Relaxed structures from a DFT study of interstitial S inside the layer in free-standing monolayer MoS2 (2H) under 2% biaxial compression

They can include metastable forms and reference structures, such as a clean host or a free molecule. Learned potentials proposed many of the starting structures, and made any amorphous part.

A slab (Mo36S73), relaxed in rev-vdW-DF2:
109
Lattice="18.6397 0 0 -9.3199 16.1425 0 0 0 19" pbc="T T F"
S 0 2.156 7.71
S -7.454 15.065 7.71
S 7.456 15.066 7.711
S 3.136 1.811 7.956
S 6.233 1.797 7.987
S 9.32 1.794 8.003
S 12.408 1.797 7.987
S 15.504 1.811 7.956
S 4.673 4.499 7.987
S 7.772 4.487 8.004
S 10.869 4.487 8.004
S 13.968 4.499 7.987
S -1.584 4.561 7.953
S 1.585 4.561 7.953
S -3.111 7.195 7.997
S 0.001 7.203 7.99
S 3.112 7.195 7.997
S 6.214 7.175 8.004
S 9.321 7.17 8.004
S 12.427 7.175 8.004
S 7.761 9.847 7.987
S 10.88 9.847 7.987
S -4.645 9.851 7.997
S -1.548 9.868 8.002
S 1.549 9.868 8.002
S 4.646 9.851 7.997
S -6.162 12.49 7.953
S -3.081 12.541 7.99
S 3.083 12.541 7.99
S 6.164 12.491 7.953
S 9.321 12.521 7.956
S 0.001 12.55 8.002
S -4.578 15.235 7.953
S -1.533 15.24 7.997
S 1.534 15.241 7.997
S 4.579 15.235 7.953
Mo 0.002 0.002 8.392
Mo -1.551 2.741 9.501
Mo 1.552 2.741 9.501
Mo -7.722 13.428 9.502
Mo 7.723 13.428 9.502
Mo -6.17 16.116 9.501
Mo 6.172 16.117 9.501
Mo 9.321 0 9.595
Mo 4.668 2.695 9.561
Mo 7.77 2.692 9.591
Mo 10.871 2.692 9.591
Mo 13.973 2.695 9.561
Mo -3.112 5.401 9.577
Mo 0.001 5.398 9.555
Mo 3.113 5.401 9.577
Mo 6.216 5.383 9.591
Mo 9.32 5.381 9.596
Mo 12.425 5.383 9.591
Mo -4.659 8.072 9.596
Mo -1.553 8.079 9.591
Mo 1.555 8.079 9.591
Mo 4.66 8.072 9.596
Mo 7.767 8.069 9.591
Mo 10.874 8.069 9.591
Mo -6.198 10.747 9.577
Mo 6.2 10.747 9.577
Mo -3.1 10.758 9.591
Mo 0.001 10.762 9.596
Mo 3.102 10.758 9.591
Mo 9.321 10.753 9.562
Mo -4.645 13.444 9.555
Mo -1.546 13.45 9.591
Mo 1.548 13.45 9.591
Mo 4.646 13.444 9.555
Mo -3.086 16.138 9.577
Mo 3.087 16.138 9.577
S 0.001 0.001 10.514
S 3.084 1.781 11.093
S 15.556 1.781 11.093
S -1.559 4.49 11.141
S 1.56 4.49 11.141
S -6.211 12.548 11.141
S 6.212 12.548 11.141
S 9.32 12.581 11.093
S -4.652 15.249 11.141
S 4.653 15.249 11.141
S 6.205 1.795 11.168
S 9.32 1.796 11.184
S 12.436 1.795 11.168
S 4.657 4.476 11.168
S 7.766 4.483 11.183
S 10.875 4.483 11.183
S 13.984 4.476 11.168
S -3.105 7.177 11.183
S 0.001 7.169 11.172
S 3.106 7.177 11.182
S 6.216 7.173 11.184
S 9.32 7.176 11.183
S 12.425 7.173 11.185
S -4.657 9.865 11.183
S -1.552 9.866 11.187
S 1.553 9.866 11.186
S 4.659 9.866 11.182
S 7.773 9.872 11.168
S 10.868 9.872 11.168
S -3.111 12.559 11.172
S 0.001 12.555 11.186
S 3.113 12.559 11.171
S -1.552 15.244 11.182
S 1.553 15.244 11.182
S 0 2.016 11.29
S -7.574 15.135 11.29
S 7.576 15.136 11.29

A slab (Mo36S73, charge -1, net moment 3 μB), relaxed in r2SCAN+rVV10:
109
Lattice="18.6531 0 0 -9.3265 16.154 0 0 0 19" pbc="T T F"
S 5.953 12.411 7.493
S 9.314 1.796 7.843
S 12.448 1.81 7.838
S 7.768 4.475 7.842
S 10.888 4.491 7.835
S 3.082 7.141 7.838
S 6.217 7.159 7.82
S 9.347 7.183 7.838
S 1.505 9.844 7.811
S 4.601 9.798 7.764
S 7.834 9.875 7.837
S 3.012 12.548 7.764
S -0.049 12.56 7.84
S 1.535 15.267 7.821
S 4.695 15.308 7.834
S 6.19 1.778 7.907
S 15.581 1.817 7.935
S -1.539 4.474 7.916
S 1.549 4.457 7.932
S 4.646 4.458 7.883
S 14.006 4.498 7.856
S -3.106 7.182 7.87
S -0.016 7.158 7.867
S 12.455 7.187 7.856
S -4.668 9.893 7.919
S -1.583 9.871 7.869
S 10.919 9.893 7.938
S -3.141 12.575 7.937
S -1.589 15.256 7.886
S 0.028 1.787 8.038
S 3.08 1.75 8.01
S -6.214 12.594 8.048
S 9.484 12.55 8.012
S -4.716 15.252 8.013
S 7.839 15.399 8.005
S -7.832 15.22 8.247
Mo 7.485 13.297 9.011
Mo 6.156 10.732 9.297
Mo 3.076 10.75 9.35
Mo 4.6 13.428 9.296
Mo 9.327 0.003 9.422
Mo 12.426 -0.001 9.396
Mo 7.777 2.695 9.437
Mo 10.88 2.694 9.41
Mo 13.982 2.724 9.441
Mo 6.221 5.384 9.42
Mo 9.328 5.382 9.409
Mo 12.439 5.386 9.423
Mo -1.552 8.079 9.447
Mo 1.546 8.074 9.417
Mo 4.644 8.057 9.386
Mo 7.767 8.069 9.396
Mo 10.906 8.052 9.441
Mo -0.008 10.764 9.419
Mo 1.527 13.455 9.387
Mo 6.233 0.002 9.508
Mo 15.521 0.044 9.522
Mo 4.672 2.705 9.506
Mo -3.111 5.399 9.456
Mo 0 5.405 9.486
Mo 3.113 5.397 9.462
Mo -4.651 8.067 9.457
Mo 9.354 10.725 9.527
Mo -3.092 10.759 9.489
Mo -1.543 13.459 9.465
Mo -1.543 2.742 9.555
Mo 1.567 2.738 9.585
Mo -6.17 10.754 9.56
Mo -4.619 13.45 9.591
Mo 3.152 0.026 9.659
Mo -0.033 0.199 9.803
Mo -7.621 13.337 9.813
S 8.904 14.12 10.608
S 6.203 12.556 10.816
S 4.645 9.876 10.924
S 3.104 12.546 10.924
S 9.343 1.798 10.998
S 12.42 1.785 10.988
S 4.69 4.531 11.038
S 7.783 4.5 10.997
S 10.876 4.484 10.987
S 13.972 4.505 11.02
S -3.1 7.184 11.032
S 0.01 7.215 11.03
S 3.115 7.213 11.003
S 6.21 7.19 10.974
S 9.31 7.17 10.988
S 12.442 7.154 11.021
S -1.518 9.862 11.032
S 1.567 9.879 10.975
S 7.681 9.855 10.963
S 0.032 12.553 11.005
S 1.561 15.245 10.975
S 4.606 15.187 10.961
S -1.504 15.259 11.041
S 6.26 1.821 11.057
S 15.481 1.86 11.079
S -1.575 4.564 11.079
S 1.577 4.58 11.09
S -4.607 9.814 11.083
S 10.905 9.779 11.081
S -3.018 12.537 11.094
S 3.164 1.876 11.158
S -4.568 15.267 11.161
S 0.015 2.022 11.258
S -6.017 12.464 11.264
S -7.601 15.361 11.359
S 9.663 12.142 11.507
S 7.583 15.754 11.498

A slab (Mo36S73, charge -1, net moment 3 μB), relaxed in rev-vdW-DF2:
109
Lattice="18.6397 0 0 -9.3199 16.1425 0 0 0 19" pbc="T T F"
S 0.012 1.779 7.348
S 6.194 1.8 7.336
S 9.299 1.799 7.307
S 12.418 1.793 7.289
S 15.546 1.804 7.294
S -1.531 4.503 7.296
S 1.572 4.502 7.331
S 4.663 4.507 7.349
S 7.746 4.504 7.328
S 10.853 4.502 7.289
S 13.988 4.505 7.266
S -3.093 7.208 7.294
S 0.027 7.206 7.323
S 12.429 7.203 7.291
S -4.68 9.907 7.345
S -1.542 9.896 7.329
S 0.007 12.571 7.346
S 1.547 15.243 7.327
S -1.572 15.252 7.335
S 3.104 1.792 7.353
S 3.136 7.213 7.366
S 6.224 7.226 7.393
S 9.289 7.211 7.354
S 1.587 9.895 7.365
S 4.722 9.917 7.439
S -6.247 12.576 7.395
S -3.123 12.578 7.35
S 3.143 12.563 7.391
S -7.78 15.231 7.396
S -4.685 15.249 7.367
S 4.664 15.227 7.354
S 7.815 9.939 7.522
S 10.809 9.922 7.456
S 6.288 12.584 7.524
S 7.772 15.186 7.46
S 9.283 12.553 7.589
Mo 6.206 0.012 8.934
Mo 9.311 0.013 8.909
Mo 12.414 0.02 8.908
Mo 15.494 0.061 8.927
Mo -1.553 2.72 8.898
Mo 1.555 2.715 8.93
Mo 4.655 2.706 8.934
Mo 7.759 2.701 8.91
Mo 10.868 2.704 8.876
Mo 13.976 2.718 8.863
Mo -3.101 5.4 8.868
Mo 0.006 5.404 8.903
Mo 3.11 5.403 8.936
Mo 6.214 5.397 8.944
Mo 9.316 5.385 8.908
Mo 12.434 5.388 8.862
Mo 10.892 8.03 8.924
Mo -4.649 8.081 8.895
Mo -1.544 8.089 8.902
Mo 1.561 8.092 8.94
Mo -3.099 10.774 8.927
Mo 0.006 10.778 8.934
Mo -1.556 13.465 8.932
Mo 1.553 13.469 8.942
Mo -0.001 0.027 8.988
Mo 3.1 0.017 8.965
Mo 4.666 8.094 8.991
Mo 7.774 8.074 9.011
Mo -6.206 10.771 8.984
Mo 3.115 10.779 8.99
Mo -7.752 13.477 9.005
Mo -4.662 13.463 8.963
Mo 4.65 13.482 9.009
Mo 6.227 10.785 9.092
Mo 9.344 10.785 9.185
Mo 7.785 13.487 9.193
S 3.101 1.824 10.534
S 6.217 1.81 10.515
S 9.327 1.814 10.485
S 12.422 1.832 10.467
S -0.009 1.858 10.525
S 15.506 1.873 10.486
S -1.563 4.515 10.478
S 1.543 4.512 10.512
S 4.658 4.495 10.526
S 7.778 4.482 10.51
S 10.89 4.486 10.468
S 13.982 4.502 10.451
S 9.353 7.135 10.538
S 12.468 7.137 10.485
S -3.099 7.176 10.476
S -0.009 7.186 10.503
S 3.091 7.18 10.546
S -4.624 9.85 10.521
S -1.549 9.867 10.51
S 1.535 9.874 10.545
S -3.097 12.559 10.531
S -0.006 12.572 10.524
S -4.654 15.265 10.543
S -1.551 15.264 10.513
S 1.543 15.281 10.508
S 4.627 15.318 10.538
S 6.208 7.16 10.573
S 10.994 9.716 10.571
S 4.631 9.865 10.617
S -6.208 12.558 10.587
S 3.075 12.582 10.571
S -7.776 15.271 10.591
S 7.685 15.454 10.576
S 7.738 9.807 10.689
S 6.125 12.582 10.688
S 9.737 11.681 11.734
S 8.719 13.359 11.715

A slab (Mo36S73, charge -2, net moment 2 μB), relaxed in r2SCAN+rVV10:
109
Lattice="18.6531 0 0 -9.3265 16.154 0 0 0 19" pbc="T T F"
S 4.657 4.445 7.317
S 7.781 4.446 7.309
S 10.906 4.445 7.317
S 1.549 4.474 7.329
S 14.015 4.474 7.329
S -3.094 7.194 7.311
S 0.004 7.194 7.31
S 3.107 7.182 7.295
S 6.221 7.164 7.295
S 9.342 7.164 7.295
S 12.456 7.182 7.295
S -1.545 9.907 7.346
S 4.664 9.883 7.346
S 10.899 9.883 7.345
S 3.089 1.74 7.412
S 12.474 1.74 7.412
S 6.214 1.754 7.362
S 9.349 1.754 7.362
S -1.545 4.472 7.361
S -4.665 9.907 7.351
S 1.575 9.907 7.351
S 7.781 9.875 7.352
S -3.119 12.596 7.393
S 0.029 12.596 7.394
S -4.703 15.251 7.436
S -1.545 15.252 7.394
S 1.613 15.251 7.436
S -0.016 1.774 7.464
S 15.58 1.772 7.465
S -6.262 12.609 7.452
S 3.172 12.609 7.453
S 6.26 12.584 7.541
S 9.303 12.583 7.541
S -7.851 15.252 7.569
S 4.761 15.252 7.569
S 7.783 15.182 7.878
Mo 4.669 2.676 8.935
Mo 7.782 2.671 8.916
Mo 10.894 2.676 8.935
Mo -3.101 5.418 8.908
Mo 0.011 5.419 8.908
Mo 3.114 5.398 8.883
Mo 6.221 5.367 8.872
Mo 9.341 5.367 8.872
Mo 12.449 5.398 8.883
Mo 7.781 8.039 8.881
Mo -4.652 8.078 8.892
Mo -1.545 8.089 8.896
Mo 1.562 8.078 8.892
Mo 4.661 8.051 8.883
Mo 10.903 8.051 8.883
Mo -3.102 10.78 8.937
Mo 0.012 10.78 8.937
Mo 1.567 2.74 8.967
Mo 13.997 2.739 8.967
Mo -1.545 2.754 9.026
Mo 6.196 10.696 8.975
Mo 9.367 10.695 8.975
Mo -6.211 10.764 8.961
Mo 3.121 10.765 8.962
Mo -4.659 13.459 9.008
Mo -1.545 13.464 8.971
Mo 1.569 13.46 9.008
Mo -3.104 16.148 8.975
Mo 0.014 16.148 8.975
Mo 4.685 13.419 9.12
Mo 10.878 13.417 9.12
Mo -6.221 16.145 9.055
Mo 3.132 16.145 9.055
Mo 15.517 0.15 9.213
Mo 0.047 0.154 9.213
Mo 7.782 13.223 9.289
S 6.223 7.146 10.45
S 9.34 7.145 10.449
S 6.233 1.809 10.519
S 9.33 1.809 10.519
S 4.672 4.502 10.466
S 7.781 4.489 10.455
S 10.891 4.502 10.466
S -1.545 4.595 10.527
S 1.581 4.563 10.497
S 13.982 4.563 10.496
S -3.1 7.208 10.477
S 0.01 7.208 10.478
S 3.114 7.174 10.465
S 12.449 7.174 10.465
S -4.644 9.845 10.503
S 1.554 9.845 10.503
S 4.639 9.776 10.523
S 7.781 9.759 10.519
S 10.925 9.776 10.523
S -1.545 9.863 10.495
S -3.085 12.545 10.549
S -0.005 12.545 10.548
S 3.134 1.841 10.56
S 12.428 1.841 10.56
S -6.161 12.511 10.613
S 3.071 12.512 10.613
S -4.632 15.253 10.593
S -1.545 15.255 10.554
S 1.542 15.253 10.593
S 0.081 2.029 10.656
S 15.483 2.026 10.655
S 6.109 12.315 10.686
S 9.454 12.313 10.685
S -7.742 15.245 10.702
S 4.651 15.245 10.703
S 7.783 16.054 11.087
S 7.784 14.176 11.705

A slab (Mo36S73, charge -2), relaxed in rev-vdW-DF2:
109
Lattice="18.6397 0 0 -9.3199 16.1425 0 0 0 19" pbc="T T F"
S 5.911 12.384 7.414
S 4.581 9.771 7.712
S 2.986 12.537 7.715
S 7.778 4.481 7.849
S 3.067 7.125 7.809
S 6.225 7.158 7.808
S 1.478 9.823 7.772
S 7.845 9.868 7.817
S -0.064 12.547 7.813
S 1.544 15.264 7.811
S 4.699 15.312 7.818
S 6.199 1.784 7.894
S 9.323 1.804 7.851
S 12.452 1.809 7.862
S -1.556 4.46 7.921
S 1.538 4.454 7.912
S 4.649 4.461 7.868
S 10.889 4.493 7.865
S 13.991 4.485 7.888
S -0.038 7.14 7.855
S -3.124 7.165 7.886
S 9.347 7.188 7.86
S 12.435 7.182 7.888
S -4.682 9.876 7.924
S -1.603 9.852 7.857
S -3.142 12.558 7.917
S -1.579 15.248 7.871
S 0.02 1.79 8.015
S 3.081 1.758 7.979
S 15.568 1.788 7.952
S 10.888 9.896 7.954
S 9.463 12.538 7.962
S -6.209 12.576 8.022
S -4.703 15.24 7.981
S 7.825 15.371 7.961
S -7.822 15.212 8.178
Mo 7.43 13.251 9.013
Mo 6.132 10.737 9.238
Mo 4.598 13.398 9.242
Mo 3.058 10.734 9.309
Mo 9.327 0.001 9.428
Mo 7.775 2.696 9.45
Mo 10.88 2.69 9.444
Mo 6.218 5.387 9.425
Mo 9.323 5.387 9.443
Mo 4.628 8.042 9.367
Mo 1.534 8.06 9.403
Mo 7.755 8.077 9.411
Mo -0.02 10.751 9.405
Mo 1.513 13.44 9.37
Mo 3.105 16.13 9.413
Mo 6.23 0.004 9.5
Mo 4.672 2.704 9.497
Mo 13.983 2.708 9.482
Mo -3.112 5.388 9.49
Mo -0.004 5.391 9.491
Mo 3.104 5.391 9.453
Mo 12.433 5.383 9.472
Mo -4.656 8.062 9.491
Mo -1.561 8.067 9.456
Mo 10.892 8.062 9.482
Mo -3.1 10.753 9.495
Mo 9.325 10.78 9.535
Mo -1.547 13.445 9.458
Mo 6.23 16.132 9.531
Mo 3.146 0.024 9.628
Mo -1.539 2.725 9.57
Mo 1.568 2.735 9.572
Mo -6.177 10.755 9.574
Mo -4.616 13.443 9.577
Mo -0.021 0.19 9.775
Mo -7.618 13.341 9.781
S 8.874 14.096 10.412
S 6.169 12.527 10.817
S 4.635 9.875 10.892
S 3.104 12.528 10.894
S 9.333 1.788 11.028
S 12.42 1.762 11.032
S 4.68 4.528 11.046
S 7.767 4.5 11.027
S 10.865 4.48 11.039
S 0.012 7.207 11.042
S 3.104 7.209 11.003
S 6.188 7.199 10.985
S 9.288 7.185 11.03
S -1.519 9.858 11.044
S 1.566 9.871 10.963
S 7.646 9.886 10.976
S 0.029 12.535 11.006
S 4.619 15.132 10.978
S -1.506 15.242 11.049
S 1.561 15.213 10.989
S 6.249 1.816 11.069
S 15.5 1.804 11.116
S -1.564 4.546 11.112
S 13.971 4.491 11.079
S 1.578 4.569 11.099
S -3.096 7.18 11.071
S 12.429 7.161 11.079
S -4.611 9.823 11.115
S 10.868 9.826 11.118
S -3.022 12.534 11.104
S 3.161 1.867 11.154
S -4.572 15.258 11.156
S 0.027 2 11.263
S -6.025 12.476 11.267
S -7.602 15.344 11.333
S 9.674 12.21 11.586
S 7.655 15.72 11.582
